Relaxed crystal structures

Sn5O6 (P21/c), relaxed in r2SCAN+rVV10:
{"group": "P2_1/c", "cell": {"a": 13.536, "b": 4.845, "c": 5.771, "beta": 91.93}, "sites": [["Sn", "2a", 0, 0, 0], ["Sn", "4e", 0.1954, 0.0015, 0.345], ["Sn", "4e", 0.4009, -0.0014, 0.8217], ["O", "4e", 0.0578, 0.1981, 0.2908], ["O", "4e", 0.1386, 0.6808, 0.5363], ["O", "4e", 0.4573, 0.1853, 0.1266]]}

HfSn3O8 (P2), relaxed in r2SCAN+rVV10:
{"group": "P2", "cell": {"a": 4.791, "b": 5.709, "c": 5.213, "beta": 89.2}, "sites": [["Hf", "1a", 0, 0.175, 0], ["Sn", "1b", 0, 0.8254, 0.5], ["Sn", "1c", 0.5, 0.667, 0], ["Sn", "1d", 0.5, 0.3279, 0.5], ["O", "2e", 0.2778, 0.3887, 0.1733], ["O", "2e", 0.2293, 0.0998, 0.6701], ["O", "2e", 0.735, 0.5986, 0.3244], ["O", "2e", 0.7723, 0.8886, 0.8296]]}

SnO2 (Pbcn), relaxed in r2SCAN+rVV10:
{"group": "Pbcn", "cell": {"a": 4.72, "b": 5.727, "c": 5.227}, "sites": [["Sn", "4c", 0, 0.1658, 0.25], ["O", "8d", 0.2306, 0.1067, 0.5785]]}

Sn3O4F4 (P21/c), relaxed in r2SCAN+rVV10:
{"group": "P2_1/c", "cell": {"a": 9.946, "b": 4.824, "c": 5.764, "beta": 94.69}, "sites": [["Sn", "2a", 0, 0, 0], ["Sn", "4e", 0.2655, -0.0144, 0.7261], ["O", "4e", 0.0831, 0.3084, 0.2215], ["O", "4e", 0.1815, 0.6975, 0.5026], ["F", "4e", 0.329, 0.2963, 0.956], ["F", "4e", 0.4318, 0.799, 0.7854]]}

Sn3O4F4 (Pbcn), relaxed in r2SCAN+rVV10:
{"group": "Pbcn", "cell": {"a": 4.744, "b": 5.789, "c": 19.83}, "sites": [["Sn", "4c", 0, 0.064, 0.25], ["Sn", "8d", 0.9877, 0.7419, 0.3816], ["O", "8d", 0.274, 0.2873, 0.2956], ["O", "8d", 0.7727, 0.0102, 0.3358], ["F", "8d", 0.2576, 0.9932, 0.4186], ["F", "8d", 0.7632, 0.7612, 0.4603]]}

Sn3O4F4 (P2/c), relaxed in r2SCAN+rVV10:
{"group": "P2/c", "cell": {"a": 9.489, "b": 5.681, "c": 5.248, "beta": 90.06}, "sites": [["Sn", "2e", 0, 0.1675, 0.25], ["Sn", "4g", 0.2483, 0.6732, 0.2557], ["O", "4g", 0.1131, 0.1074, 0.5766], ["O", "4g", 0.1377, 0.3963, 0.0875], ["F", "4g", 0.3627, 0.5954, 0.9369], ["F", "4g", 0.3734, 0.8963, 0.3969]]}

Sn3O4F4 (P-1), relaxed in r2SCAN+rVV10:
{"group": "P-1", "cell": {"a": 9.439, "b": 5.686, "c": 5.264, "alpha": 89.87, "beta": 86.05, "gamma": 80.07}, "sites": [["Sn", "2i", -0.0002, 0.1663, 0.2501], ["Sn", "2i", 0.2525, 0.5988, 0.2244], ["Sn", "2i", 0.2549, 0.2535, 0.724], ["O", "2i", 0.1159, 0.075, 0.5615], ["O", "2i", 0.1145, 0.8578, 0.0635], ["O", "2i", 0.1411, 0.3537, 0.0693], ["O", "2i", 0.1411, 0.5642, 0.5712], ["F", "2i", 0.3701, 0.488, 0.8918], ["F", "2i", 0.3693, 0.2995, 0.3901], ["F", "2i", 0.3821, 0.7883, 0.3402], ["F", "2i", 0.3773, -0.0168, 0.8424]]}

Sn3O4F4 (C2/c), relaxed in r2SCAN+rVV10:
{"group": "C2/c", "cell": {"a": 18.848, "b": 5.702, "c": 5.269, "beta": 102.02}, "sites": [["Sn", "4e", 0, 0.1652, 0.25], ["Sn", "8f", 0.1272, 0.6704, 0.3493], ["O", "8f", 0.0581, 0.1086, 0.62], ["O", "8f", 0.0704, 0.3944, 0.1388], ["F", "8f", 0.1844, 0.599, 0.0703], ["F", "8f", 0.1913, 0.8977, 0.5331]]}

Sn4O5F6 (C2/m), relaxed in r2SCAN+rVV10:
{"group": "C2/m", "cell": {"a": 16.256, "b": 3.257, "c": 14.784, "beta": 106.7}, "sites": [["Sn", "4i", 0.8543, 0, 0.9093], ["Sn", "4i", 0.3621, 0, 0.4026], ["Sn", "4i", 0.4587, 0, 0.1371], ["Sn", "4i", 0.9467, 0, 0.6338], ["O", "4i", 0.9691, 0, 0.8801], ["O", "4i", 0.3968, 0, 0.9979], ["O", "4i", 0.9374, 0, 0.3957], ["O", "4i", 0.4092, 0, 0.5449], ["O", "4i", 0.5057, 0, 0.2767], ["F", "4i", 0.7418, 0, 0.9218], ["F", "4i", 0.3272, 0, 0.8206], ["F", "4i", 0.7897, 0, 0.4242], ["F", "4i", 0.3066, 0, 0.2703], ["F", "4i", 0.8859, 0, 0.1519], ["F", "4i", 0.8433, 0, 0.672]]}

Sn3O4F4 (P-4m2), relaxed in r2SCAN+rVV10:
{"group": "P-4m2", "cell": {"a": 4.021, "c": 8.706}, "sites": [["Sn", "1a", 0, 0, 0], ["Sn", "2g", 0, 0.5, 0.2889], ["O", "2g", 0, 0.5, 0.0518], ["O", "2e", 0, 0, 0.2387], ["F", "2f", 0.5, 0.5, 0.2769], ["F", "2g", 0, 0.5, 0.5079]]}

Sn3O4F4 (P21/c), relaxed in r2SCAN+rVV10:
{"group": "P2_1/c", "cell": {"a": 18.746, "b": 5.675, "c": 5.422, "beta": 97.29}, "sites": [["Sn", "4e", 0.2554, 0.906, 0.3397], ["Sn", "4e", 0.3796, 0.4115, 0.3954], ["Sn", "4e", 0.1184, 0.0912, 0.9932], ["O", "4e", 0.3107, 0.8701, 0.6885], ["O", "4e", 0.3248, 0.1369, 0.2028], ["O", "4e", 0.198, 0.8511, 0.9932], ["O", "4e", 0.176, 0.1539, 0.3396], ["F", "4e", 0.4366, 0.3494, 0.1033], ["F", "4e", 0.4416, 0.6502, 0.5435], ["F", "4e", 0.0648, 0.13, 0.6459], ["F", "4e", 0.0547, 0.867, 0.1087]]}

SnO2 (Pbca), relaxed in r2SCAN+rVV10:
{"group": "Pbca", "cell": {"a": 9.608, "b": 5.726, "c": 5.467}, "sites": [["Sn", "8c", 0.1301, 0.1029, 0.8592], ["O", "8c", 0.0132, 0.1562, 0.1725], ["O", "8c", 0.235, 0.1213, 0.5318]]}
